Relaxed structures: F-43m SiGe(110) on R-3c AlF3(10-14)

3 cells of SiGe(110) on 2 of AlF3(10-14), with [1-1-2] along [20-2-1]; the film is strained by +2.2% and +0.1% in the plane and −0.5% along its normal. The learned potential PET-MAD placed the film on the substrate, for up to three pairs of terminations. DFT then relaxed up to 6 Å on each side of the interface, with the rest of the substrate held and the rest of the film rigid, and the same atoms of each slab alone.

The interface (Al32F96Ge36H6Si36), relaxed in r2SCAN+rVV10:
206
Lattice="0 6.9255 0 -9.5902 0 0 0 0 57.6" pbc="T T F"
F -7.95 1.26 6.747
F -3.155 1.26 6.747
F -6.472 4.708 6.726
F -1.677 4.708 6.726
Al -7.239 1.037 8.216
Al -2.444 1.037 8.216
Al -7.151 4.495 8.211
Al -2.356 4.495 8.211
F -6.693 2.757 8.316
F -1.898 2.757 8.316
F -7.683 6.22 8.314
F -2.888 6.22 8.314
F -5.718 0.62 9.075
F -0.922 0.62 9.075
F -8.667 4.078 9.074
F -3.872 4.078 9.074
F -8.187 1.332 9.684
F -3.392 1.332 9.684
F -6.195 4.795 9.675
F -1.4 4.795 9.675
Al -4.818 0.869 10.642
Al -0.022 0.869 10.642
Al -9.569 4.331 10.64
Al -4.774 4.331 10.64
F -5.299 2.608 10.663
F -0.504 2.608 10.663
F -9.09 6.071 10.662
F -4.295 6.071 10.662
F -6.269 0.449 11.607
F -1.473 0.449 11.607
F -8.12 3.911 11.608
F -3.325 3.911 11.608
F -8.658 1.129 12.159
F -3.863 1.129 12.159
F -5.729 4.591 12.156
F -0.934 4.591 12.156
Al -7.193 0.713 13.136
Al -2.398 0.713 13.136
F -6.708 2.445 13.136
F -1.913 2.445 13.136
Al -7.193 4.176 13.136
Al -2.398 4.176 13.136
F -7.677 5.907 13.136
F -2.882 5.907 13.136
F -5.752 0.306 14.131
F -0.957 0.306 14.131
F -8.634 3.769 14.131
F -3.839 3.769 14.131
F -8.149 0.977 14.635
F -3.354 0.977 14.635
F -6.236 4.44 14.635
F -1.441 4.44 14.635
Al -4.795 0.571 15.63
Al 0 0.571 15.63
F -5.28 2.302 15.63
F -0.484 2.302 15.63
Al -4.795 4.033 15.63
Al 0 4.033 15.63
F -9.106 5.765 15.63
F -4.311 5.765 15.63
F -6.236 0.164 16.625
F -1.441 0.164 16.625
F -8.149 3.627 16.625
F -3.354 3.627 16.625
F -8.634 0.835 17.129
F -3.839 0.835 17.129
F -5.752 4.298 17.129
F -0.957 4.298 17.129
Al -7.193 0.428 18.124
Al -2.398 0.428 18.124
F -6.708 2.159 18.124
F -1.913 2.159 18.124
Al -7.193 3.891 18.124
Al -2.398 3.891 18.124
F -7.677 5.622 18.124
F -2.882 5.622 18.124
F -5.752 0.021 19.12
F -0.957 0.021 19.12
F -8.634 3.484 19.12
F -3.839 3.484 19.12
F -8.149 0.692 19.624
F -3.354 0.692 19.624
F -6.236 4.155 19.624
F -1.441 4.155 19.624
Al -4.795 0.285 20.619
Al 0 0.285 20.619
F -5.28 2.017 20.619
F -0.484 2.017 20.619
Al -4.795 3.748 20.619
Al 0 3.748 20.619
F -9.106 5.479 20.619
F -4.311 5.479 20.619
F -8.127 3.34 21.558
F -3.353 3.335 21.633
F -6.236 6.795 21.596
F -1.448 6.797 21.638
F -8.632 0.549 22.134
F -3.864 0.553 22.14
F -5.752 4.019 22.124
F -0.944 4.019 22.118
Al -7.151 0.147 23.105
Al -2.449 0.131 23.136
F -6.694 1.877 23.065
F -1.899 1.853 23.11
Al -7.236 3.608 23.079
Al -2.353 3.594 23.132
F -2.907 5.31 23.112
F -7.664 5.362 23.107
F -8.707 3.317 24.003
F -3.777 2.997 24.111
F -5.746 6.602 24.12
F -1.025 6.702 24.168
F -8.06 0.515 24.633
F -6.26 3.755 24.582
F -3.376 0.297 24.693
F -1.46 3.948 24.65
Al -9.542 0.187 25.489
F -0.422 1.869 25.47
Al -4.85 3.26 25.452
F -4.34 4.963 25.461
F -5.309 1.562 25.624
F -9.145 5.424 25.578
Al -9.502 3.644 25.672
Al -4.834 6.696 25.714
F -7.979 3.406 26.38
F -6.389 6.022 26.543
F -4.008 3.09 26.993
F -0.43 0.203 27.178
Ge -7.213 1.522 28.137
Ge -0.929 3.62 28.054
Ge -3.969 6.229 28.153
Si -3.255 3.915 28.456
Si -6.338 6.265 28.458
Si -9.555 1.437 28.588
Ge -7.325 4.791 30.077
Si -0.138 4.781 30.061
Si -3.283 0.322 30.188
Si -6.541 2.521 30.176
Ge -4.149 2.582 30.221
Ge -0.916 0.142 30.278
Ge -7.295 1.387 32.125
Si -0.099 1.39 32.141
Si -3.305 3.744 32.126
Ge -0.897 3.688 32.077
Si -6.544 6.003 32.055
Ge -4.135 6.034 32.088
Si -3.318 0.25 34.05
Ge -0.916 0.235 34.05
Ge -4.113 2.544 34.05
Si -6.514 2.558 34.05
Ge -7.31 4.852 34.05
Si -0.121 4.867 34.05
Ge -7.31 1.389 35.994
Si -0.121 1.404 35.994
Si -3.318 3.712 35.994
Ge -0.916 3.698 35.994
Si -6.514 6.021 35.994
Ge -4.113 6.006 35.994
Si -3.318 0.25 37.939
Ge -0.916 0.235 37.939
Ge -4.113 2.544 37.939
Si -6.514 2.558 37.939
Ge -7.31 4.852 37.939
Si -0.121 4.867 37.939
Ge -7.31 1.389 39.884
Si -0.121 1.404 39.884
Si -3.318 3.712 39.884
Ge -0.916 3.698 39.884
Si -6.514 6.021 39.884
Ge -4.113 6.006 39.884
Si -3.318 0.25 41.828
Ge -0.916 0.235 41.828
Ge -4.113 2.544 41.828
Si -6.514 2.558 41.828
Ge -7.31 4.852 41.828
Si -0.121 4.867 41.828
Ge -7.31 1.389 43.773
Si -0.121 1.404 43.773
Si -3.318 3.712 43.773
Ge -0.916 3.698 43.773
Si -6.514 6.021 43.773
Ge -4.113 6.006 43.773
Ge -0.912 0.236 45.715
Si -3.316 0.252 45.716
Ge -4.109 2.545 45.715
Si -6.513 2.56 45.716
Ge -7.305 4.853 45.715
Si -0.119 4.869 45.716
Ge -7.306 1.388 47.656
Si -0.115 1.411 47.659
Si -3.312 3.719 47.659
Ge -0.912 3.696 47.656
Si -6.509 6.028 47.659
Ge -4.109 6.005 47.656
Ge -0.926 0.214 49.554
Si -3.308 0.272 49.568
Ge -4.122 2.522 49.554
Si -6.505 2.58 49.568
Ge -7.319 4.831 49.554
Si -0.112 4.889 49.568
H -0.414 0.908 50.828
H -7.012 1.902 50.799
H -3.611 3.216 50.828
H -0.618 4.21 50.799
H -6.808 5.525 50.828
H -3.815 6.519 50.799

The strained slab of F-43m SiGe(110) alone (Ge36H6Si36), relaxed in r2SCAN+rVV10:
78
Lattice="0 6.9255 0 -9.5902 0 0 0 0 36" pbc="T T F"
Ge -7.217 1.555 6.615
Ge -0.824 3.864 6.614
Ge -4.02 6.172 6.614
Si -9.484 1.761 7.357
Si -3.091 4.069 7.356
Si -6.287 6.378 7.357
Si -3.385 0.279 8.736
Si -6.582 2.587 8.736
Si -0.189 4.896 8.735
Ge -0.991 0.241 8.78
Ge -4.188 2.55 8.779
Ge -7.385 4.859 8.78
Ge -7.347 1.462 10.709
Si -0.161 1.471 10.715
Si -3.358 3.779 10.714
Ge -0.953 3.772 10.709
Si -6.553 6.087 10.715
Ge -4.149 6.079 10.709
Si -3.362 0.312 12.663
Ge -0.96 0.297 12.663
Si -6.558 2.62 12.663
Ge -4.157 2.606 12.663
Ge -7.354 4.915 12.663
Si -0.165 4.929 12.663
Ge -7.354 1.452 14.608
Si -0.165 1.466 14.608
Si -3.362 3.775 14.608
Ge -0.96 3.76 14.608
Si -6.558 6.083 14.608
Ge -4.157 6.069 14.608
Si -3.362 0.312 16.553
Ge -0.96 0.297 16.553
Si -6.558 2.62 16.553
Ge -4.157 2.606 16.553
Ge -7.354 4.915 16.553
Si -0.165 4.929 16.553
Ge -7.354 1.452 18.498
Si -0.165 1.466 18.497
Si -3.362 3.775 18.497
Ge -0.96 3.76 18.498
Si -6.558 6.083 18.497
Ge -4.157 6.069 18.498
Si -3.362 0.312 20.442
Ge -0.96 0.297 20.442
Si -6.558 2.62 20.442
Ge -4.157 2.606 20.442
Ge -7.354 4.915 20.442
Si -0.165 4.929 20.442
Ge -7.354 1.452 22.387
Si -0.165 1.466 22.387
Si -3.362 3.775 22.387
Ge -0.96 3.76 22.387
Si -6.558 6.083 22.387
Ge -4.157 6.069 22.387
Si -3.36 0.314 24.33
Ge -0.956 0.298 24.329
Si -6.557 2.622 24.33
Ge -4.153 2.607 24.329
Ge -7.349 4.915 24.329
Si -0.163 4.931 24.33
Ge -7.35 1.45 26.27
Si -0.159 1.473 26.272
Si -3.356 3.781 26.272
Ge -0.956 3.759 26.27
Si -6.553 6.09 26.272
Ge -4.153 6.067 26.27
Si -3.352 0.334 28.182
Ge -0.97 0.276 28.167
Si -6.549 2.643 28.182
Ge -4.166 2.585 28.167
Ge -7.363 4.893 28.167
Si -0.155 4.951 28.182
H -0.459 0.97 29.442
H -7.056 1.964 29.413
H -3.655 3.278 29.442
H -0.662 4.273 29.413
H -6.852 5.587 29.442
H -3.859 6.581 29.413

The interface (Al32F96Ge36H6Si36), relaxed in r2SCAN+rVV10:
206
Lattice="0 6.9255 0 -9.5902 0 0 0 0 57.6" pbc="T T F"
F -7.52 1.108 6.593
F -2.725 1.108 6.593
F -6.388 4.782 6.83
F -1.593 4.782 6.83
Al -7.21 1 8.204
Al -2.415 1 8.204
F -6.756 2.754 8.323
F -1.961 2.754 8.323
Al -7.179 4.502 8.26
Al -2.384 4.502 8.26
F -7.77 6.205 8.344
F -2.975 6.205 8.344
F -5.715 0.606 9.099
F -0.92 0.606 9.099
F -8.71 4.073 9.098
F -3.915 4.073 9.098
F -8.21 1.327 9.651
F -3.415 1.327 9.651
F -6.23 4.785 9.73
F -1.435 4.785 9.73
Al -4.813 0.862 10.663
Al -0.018 0.862 10.663
F -5.307 2.594 10.682
F -0.512 2.594 10.682
Al -9.578 4.321 10.674
Al -4.783 4.321 10.674
F -9.1 6.06 10.695
F -4.305 6.06 10.695
F -6.276 0.455 11.631
F -1.481 0.455 11.631
F -8.109 3.909 11.632
F -3.314 3.909 11.632
F -8.633 1.135 12.161
F -3.838 1.135 12.161
F -5.738 4.587 12.187
F -0.943 4.587 12.187
Al -7.193 0.713 13.167
Al -2.398 0.713 13.167
F -6.708 2.445 13.167
F -1.913 2.445 13.167
Al -7.193 4.176 13.167
Al -2.398 4.176 13.167
F -7.677 5.907 13.167
F -2.882 5.907 13.167
F -5.752 0.306 14.162
F -0.957 0.306 14.162
F -8.634 3.769 14.162
F -3.839 3.769 14.162
F -8.149 0.977 14.666
F -3.354 0.977 14.666
F -6.236 4.44 14.666
F -1.441 4.44 14.666
Al -4.795 0.571 15.661
Al 0 0.571 15.661
F -5.28 2.302 15.661
F -0.484 2.302 15.661
Al -4.795 4.033 15.661
Al 0 4.033 15.661
F -9.106 5.765 15.661
F -4.311 5.765 15.661
F -6.236 0.164 16.656
F -1.441 0.164 16.656
F -8.149 3.627 16.656
F -3.354 3.627 16.656
F -8.634 0.835 17.16
F -3.839 0.835 17.16
F -5.752 4.298 17.16
F -0.957 4.298 17.16
Al -7.193 0.428 18.155
Al -2.398 0.428 18.155
F -6.708 2.159 18.155
F -1.913 2.159 18.155
Al -7.193 3.891 18.155
Al -2.398 3.891 18.155
F -7.677 5.622 18.155
F -2.882 5.622 18.155
F -5.752 0.021 19.151
F -0.957 0.021 19.151
F -8.634 3.484 19.151
F -3.839 3.484 19.151
F -8.149 0.692 19.655
F -3.354 0.692 19.655
F -6.236 4.155 19.655
F -1.441 4.155 19.655
Al -4.795 0.285 20.65
Al 0 0.285 20.65
F -5.28 2.017 20.65
F -0.484 2.017 20.65
Al -4.795 3.748 20.65
Al 0 3.748 20.65
F -9.106 5.479 20.65
F -4.311 5.479 20.65
F -3.332 3.346 21.593
F -8.189 3.352 21.725
F -6.242 6.818 21.66
F -1.419 6.815 21.655
F -8.653 0.566 22.149
F -3.828 0.579 22.149
F -0.969 4.048 22.132
F -5.779 4.014 22.164
Al -7.231 0.169 23.137
Al -2.36 0.186 23.131
F -1.909 1.919 23.136
Al -2.419 3.654 23.109
F -2.89 5.399 23.1
F -6.73 1.894 23.174
Al -7.208 3.637 23.244
F -7.717 5.368 23.163
F -3.906 3.271 23.994
F -5.816 6.553 24.14
F -0.98 6.747 24.243
F -8.628 3.312 24.319
F -3.308 0.418 24.635
F -1.492 4.014 24.596
F -8.146 0.499 24.651
F -6.2 3.882 24.745
F -5.257 1.656 25.432
Al -4.757 6.894 25.464
F -0.595 1.883 25.626
Al -9.558 0.202 25.699
Al -4.644 3.392 25.654
F -4.25 5.216 25.667
F -9.181 5.33 25.688
Al -0.214 3.635 25.759
F -3.149 2.916 26.322
F -8.383 2.985 26.828
F -5.519 6.783 27.066
F -8.724 0.334 27.174
Ge -2.206 0.27 27.826
Si -1.48 4.791 27.992
Ge -5.429 2.969 28.091
Si -4.562 0.672 28.426
Si -7.774 3.051 28.466
Ge -8.917 5.103 28.87
Si -1.61 1.452 29.957
Ge -8.798 1.685 30.144
Ge -2.261 3.79 30.07
Si -4.669 3.983 30.104
Ge -5.408 6.284 30.213
Si -7.781 6.465 30.312
Ge -2.263 0.442 32.044
Si -1.524 5.043 32.026
Si -4.654 0.532 32.127
Si -7.91 2.828 32.068
Ge -5.488 2.821 32.05
Ge -8.714 5.103 32.099
Ge -8.684 1.633 34.018
Si -1.495 1.647 34.018
Ge -2.29 3.941 34.018
Si -4.692 3.955 34.018
Ge -5.487 6.25 34.018
Si -7.889 6.264 34.018
Si -4.692 0.493 35.962
Ge -2.29 0.478 35.962
Si -7.889 2.801 35.962
Ge -5.487 2.787 35.962
Ge -8.684 5.095 35.962
Si -1.495 5.11 35.962
Ge -8.684 1.633 37.907
Si -1.495 1.647 37.907
Ge -2.29 3.941 37.907
Si -4.692 3.955 37.907
Ge -5.487 6.25 37.907
Si -7.889 6.264 37.907
Si -4.692 0.493 39.852
Ge -2.29 0.478 39.852
Si -7.889 2.801 39.852
Ge -5.487 2.787 39.852
Ge -8.684 5.095 39.852
Si -1.495 5.11 39.852
Ge -8.684 1.633 41.797
Si -1.495 1.647 41.796
Ge -2.29 3.941 41.797
Si -4.692 3.955 41.796
Ge -5.487 6.25 41.797
Si -7.889 6.264 41.796
Si -4.692 0.493 43.741
Ge -2.29 0.478 43.741
Si -7.889 2.801 43.741
Ge -5.487 2.787 43.741
Ge -8.684 5.095 43.741
Si -1.495 5.11 43.741
Ge -8.68 1.634 45.683
Si -1.494 1.649 45.684
Ge -2.286 3.942 45.683
Si -4.69 3.958 45.684
Si -7.887 6.266 45.684
Ge -5.483 6.251 45.683
Si -4.686 0.499 47.627
Ge -2.286 0.477 47.624
Si -7.883 2.808 47.627
Ge -5.483 2.785 47.624
Ge -8.68 5.094 47.624
Si -1.49 5.116 47.627
Ge -8.693 1.611 49.522
Si -1.486 1.669 49.536
Ge -2.3 3.92 49.522
Si -4.683 3.978 49.536
Ge -5.497 6.228 49.522
Si -7.879 6.286 49.536
H -1.992 0.991 50.767
H -8.182 2.305 50.796
H -5.189 3.299 50.767
H -1.789 4.614 50.796
H -8.386 5.608 50.767
H -4.985 6.922 50.796

The interface (Al32F96Ge36H6Si36), relaxed in r2SCAN+rVV10:
206
Lattice="0 6.9255 0 -9.5902 0 0 0 0 57.6" pbc="T T F"
F -6.761 4.644 6.616
F -1.966 4.644 6.616
F -7.792 1.222 6.679
F -2.997 1.222 6.679
Al -7.208 1.036 8.202
Al -2.413 1.036 8.202
Al -7.195 4.487 8.187
Al -2.4 4.487 8.187
F -6.686 2.762 8.32
F -1.89 2.762 8.32
F -7.676 6.228 8.323
F -2.881 6.228 8.323
F -5.689 0.614 9.052
F -0.893 0.614 9.052
F -8.694 4.067 9.054
F -3.899 4.067 9.054
F -6.201 4.794 9.633
F -1.406 4.794 9.633
F -8.18 1.339 9.66
F -3.385 1.339 9.66
Al -4.806 0.865 10.621
Al -0.011 0.865 10.621
Al -9.583 4.33 10.616
Al -4.788 4.33 10.616
F -9.085 6.067 10.639
F -4.29 6.067 10.639
F -5.294 2.599 10.651
F -0.499 2.599 10.651
F -6.263 0.437 11.584
F -1.468 0.437 11.584
F -8.127 3.915 11.591
F -3.332 3.915 11.591
F -8.654 1.125 12.135
F -3.859 1.125 12.135
F -5.745 4.593 12.126
F -0.95 4.593 12.126
Al -7.193 0.713 13.113
Al -2.398 0.713 13.113
F -6.708 2.445 13.113
F -1.913 2.445 13.113
Al -7.193 4.176 13.113
Al -2.398 4.176 13.113
F -7.677 5.907 13.113
F -2.882 5.907 13.113
F -5.752 0.306 14.108
F -0.957 0.306 14.108
F -8.634 3.769 14.108
F -3.839 3.769 14.108
F -8.149 0.977 14.612
F -3.354 0.977 14.612
F -6.236 4.44 14.612
F -1.441 4.44 14.612
Al -4.795 0.571 15.607
Al 0 0.571 15.607
F -5.28 2.302 15.607
F -0.484 2.302 15.607
Al -4.795 4.033 15.607
Al 0 4.033 15.607
F -9.106 5.765 15.607
F -4.311 5.765 15.607
F -6.236 0.164 16.602
F -1.441 0.164 16.602
F -8.149 3.627 16.602
F -3.354 3.627 16.602
F -8.634 0.835 17.106
F -3.839 0.835 17.106
F -5.752 4.298 17.106
F -0.957 4.298 17.106
Al -7.193 0.428 18.102
Al -2.398 0.428 18.102
F -6.708 2.159 18.102
F -1.913 2.159 18.102
Al -7.193 3.891 18.102
Al -2.398 3.891 18.102
F -7.677 5.622 18.102
F -2.882 5.622 18.102
F -5.752 0.021 19.097
F -0.957 0.021 19.097
F -8.634 3.484 19.097
F -3.839 3.484 19.097
F -8.149 0.692 19.601
F -3.354 0.692 19.601
F -6.236 4.155 19.601
F -1.441 4.155 19.601
Al -4.795 0.285 20.596
Al 0 0.285 20.596
F -5.28 2.017 20.596
F -0.484 2.017 20.596
Al -4.795 3.748 20.596
Al 0 3.748 20.596
F -9.106 5.479 20.596
F -4.311 5.479 20.596
F -3.334 3.34 21.549
F -8.171 3.332 21.64
F -6.251 6.808 21.591
F -1.411 6.783 21.611
F -3.817 0.542 22.106
F -8.665 0.57 22.093
F -5.749 4.007 22.107
F -0.961 4.03 22.094
Al -7.255 0.136 23.071
Al -2.328 0.149 23.107
F -6.734 1.866 23.095
F -1.87 1.882 23.059
Al -7.168 3.608 23.148
Al -2.421 3.615 23.061
F -7.708 5.317 23.066
F -2.871 5.369 23.09
F -3.898 3.295 23.985
F -5.817 6.627 24.063
F -8.575 3.157 24.207
F -1.002 6.591 24.248
F -8.189 0.299 24.569
F -3.288 0.564 24.584
F -1.482 3.823 24.57
F -6.229 3.987 24.668
Al -4.772 0.18 25.353
F -5.443 1.812 25.352
F -4.266 5.387 25.486
F -0.424 1.639 25.574
Al -0.117 3.36 25.572
Al -4.698 3.525 25.629
F -9.192 5.024 25.708
Al -9.519 6.814 25.771
F -3.361 2.741 26.339
F -8.372 6.889 27.035
F -4.957 0.346 27.083
F -1.08 3.481 27.099
Ge -1.697 0.057 27.921
Ge -8.101 2.438 28.079
Ge -5.037 4.452 28.169
Si -0.881 2.332 28.478
Si -4.04 6.657 28.492
Si -7.295 4.519 28.814
Si -7.332 1.328 30.084
Si -1.065 5.934 30.057
Ge -4.944 1.154 30.202
Si -4.2 3.44 30.17
Ge -1.816 3.621 30.206
Ge -8.278 6.056 30.218
Si -4.186 0.033 32.148
Ge -1.792 0.103 32.076
Ge -8.161 2.417 32.066
Si -0.986 2.404 32.102
Si -7.401 4.723 32.084
Ge -4.996 4.669 32.082
Si -7.387 1.24 34.04
Ge -4.985 1.254 34.041
Si -4.19 3.548 34.04
Ge -1.788 3.563 34.041
Ge -8.182 5.871 34.041
Si -0.993 5.857 34.04
Si -4.19 0.085 35.985
Ge -1.788 0.1 35.985
Ge -8.182 2.408 35.985
Si -0.993 2.394 35.985
Si -7.387 4.702 35.985
Ge -4.985 4.717 35.985
Si -7.387 1.24 37.93
Ge -4.985 1.254 37.93
Si -4.19 3.548 37.93
Ge -1.788 3.563 37.93
Ge -8.182 5.871 37.93
Si -0.993 5.857 37.93
Si -4.19 0.085 39.874
Ge -1.788 0.1 39.875
Ge -8.182 2.408 39.875
Si -0.993 2.394 39.874
Si -7.387 4.702 39.874
Ge -4.985 4.717 39.875
Si -7.387 1.24 41.819
Ge -4.985 1.254 41.819
Si -4.19 3.548 41.819
Ge -1.788 3.563 41.819
Ge -8.182 5.871 41.819
Si -0.993 5.857 41.819
Si -4.19 0.085 43.764
Ge -1.788 0.1 43.764
Ge -8.182 2.408 43.764
Si -0.993 2.394 43.764
Si -7.387 4.702 43.764
Ge -4.985 4.717 43.764
Si -7.385 1.238 45.707
Ge -4.981 1.253 45.706
Si -4.188 3.546 45.707
Ge -1.784 3.562 45.706
Ge -8.178 5.87 45.706
Si -0.992 5.855 45.707
Si -4.184 0.079 47.649
Ge -1.785 0.101 47.647
Ge -8.178 2.41 47.647
Si -0.988 2.387 47.649
Si -7.381 4.696 47.649
Ge -4.981 4.718 47.647
Ge -4.995 1.275 49.544
Ge -1.798 3.584 49.544
Ge -8.192 5.892 49.544
Si -7.377 1.217 49.559
Si -4.181 3.526 49.559
Si -0.984 5.834 49.559
H -4.484 0.582 50.819
H -7.884 1.896 50.79
H -1.287 2.89 50.819
H -4.687 4.205 50.79
H -7.68 5.199 50.819
H -1.491 6.513 50.79
